Relaxed surfaces of CaAlSi (P63/mmc)

Miller indices refer to the conventional cell with roughly a = 4.2 Å, c = 25.9 Å. A slab's termination, or an adsorbate's site, needn't be the most stable one. Unless it was free, the lattice is the bulk crystal's, which may come from another functional.

A (0001) slab with Ca beyond the crystal's formula (7 Al, 8 Ca and 7 Si atoms), relaxed in PBEsol:
22
Lattice="4.182 0 0 -2.091 3.6217 0 0 0 44.8991" pbc="T T F"
Ca 0 0 7.663
Si 2.091 1.207 9.455
Al 0 2.414 9.915
Ca 0 0 11.778
Al 0 2.414 13.671
Si 2.091 1.207 14.06
Ca 0 0 16.022
Si 0 2.414 18.044
Al 2.091 1.207 18.327
Ca 0 0 20.332
Al 2.091 1.207 22.45
Si 0 2.414 22.45
Ca 0 0 24.567
Al 2.091 1.207 26.572
Si 0 2.414 26.855
Ca 0 0 28.877
Si 2.091 1.207 30.839
Al 0 2.414 31.228
Ca 0 0 33.121
Al 0 2.414 34.984
Si 2.091 1.207 35.444
Ca 0 0 37.236

A (0001) slab (14 Al, 14 Ca and 14 Si atoms), relaxed in PBEsol:
42
Lattice="4.182 0 0 0 7.2435 0 0 0 44.8991" pbc="T T F"
Ca 0 0.107 7.837
Si 2.091 6.074 9.482
Si 0 2.388 9.566
Al 0 4.795 9.881
Al 2.091 1.242 10.159
Ca 2.091 3.701 11.814
Ca 0 7.159 11.815
Al 2.091 1.21 13.533
Al 0 4.817 13.712
Si 0 2.399 14.086
Si 2.091 6.043 14.088
Ca 0 0.006 16.015
Ca 2.091 3.6 16.023
Si 0 4.82 18.046
Si 2.091 1.197 18.061
Al 2.091 6.027 18.349
Al 0 2.408 18.354
Ca 2.091 3.613 20.338
Ca 0 7.233 20.337
Si 2.091 1.196 22.45
Al 0 2.405 22.45
Si 0 4.818 22.45
Al 2.091 6.026 22.45
Ca 2.091 3.613 24.561
Ca 0 7.233 24.562
Al 0 2.408 26.545
Al 2.091 6.027 26.55
Si 2.091 1.197 26.838
Si 0 4.82 26.853
Ca 0 0.006 28.884
Ca 2.091 3.6 28.876
Si 0 2.399 30.813
Si 2.091 6.043 30.811
Al 0 4.817 31.187
Al 2.091 1.21 31.366
Ca 2.091 3.701 33.085
Ca 0 7.159 33.084
Al 2.091 1.242 34.74
Al 0 4.795 35.018
Si 0 2.388 35.334
Si 2.091 6.074 35.417
Ca 0 0.107 37.062

A (0001) slab with AlSi beyond the crystal's formula (8 Al, 7 Ca and 8 Si atoms), relaxed in PBEsol:
23
Lattice="4.182 0 0 -2.091 3.6217 0 0 0 45.3165" pbc="T T F"
Al 0 2.414 7.45
Si 2.091 1.207 7.803
Ca 0 0 9.766
Si 0 2.414 11.843
Al 2.091 1.207 12.144
Ca 0 0 14.146
Si 0 2.414 16.235
Al 2.091 1.207 16.3
Ca 0 0 18.368
Al 2.091 1.207 20.338
Si 0 2.414 20.656
Ca 0 0 22.658
Si 2.091 1.207 24.66
Al 0 2.414 24.979
Ca 0 0 26.948
Al 0 2.414 29.016
Si 2.091 1.207 29.081
Ca 0 0 31.171
Al 0 2.414 33.172
Si 2.091 1.207 33.474
Ca 0 0 35.551
Si 0 2.414 37.514
Al 2.091 1.207 37.866

A (0001) slab with Al2Si2 beyond the crystal's formula (14 Al, 12 Ca and 14 Si atoms), relaxed in PBEsol:
40
Lattice="4.182 0 0 0 7.2435 0 0 0 45.3165" pbc="T T F"
Si 0 1.876 9.067
Ca 2.091 3.893 9.633
Al 2.091 0.744 9.844
Al 0 2.274 11.59
Al 2.091 6.114 11.723
Si 0 4.784 12.02
Si 2.091 1.209 12.518
Ca 2.091 3.701 14.056
Ca 0 7.147 14.137
Si 2.091 1.21 16.125
Si 0 4.818 16.152
Al 0 2.407 16.512
Al 2.091 6.036 16.539
Ca 0 0 18.406
Ca 2.091 3.617 18.403
Al 0 2.412 20.289
Al 2.091 6.037 20.289
Si 2.091 1.205 20.694
Si 0 4.827 20.674
Ca 2.091 3.625 22.658
Ca 0 7.24 22.658
Si 0 2.416 24.623
Si 2.091 6.038 24.643
Al 2.091 1.21 25.028
Al 0 4.828 25.027
Ca 0 0.004 26.913
Ca 2.091 3.622 26.91
Al 2.091 1.215 28.804
Al 0 4.829 28.778
Si 0 2.412 29.191
Si 2.091 6.047 29.164
Ca 2.091 3.718 31.179
Ca 0 7.164 31.26
Si 0 2.413 32.799
Si 2.091 6.081 33.297
Al 0 4.751 33.593
Al 2.091 1.348 33.726
Al 0 2.877 35.472
Ca 0 6.972 35.684
Si 2.091 1.745 36.249
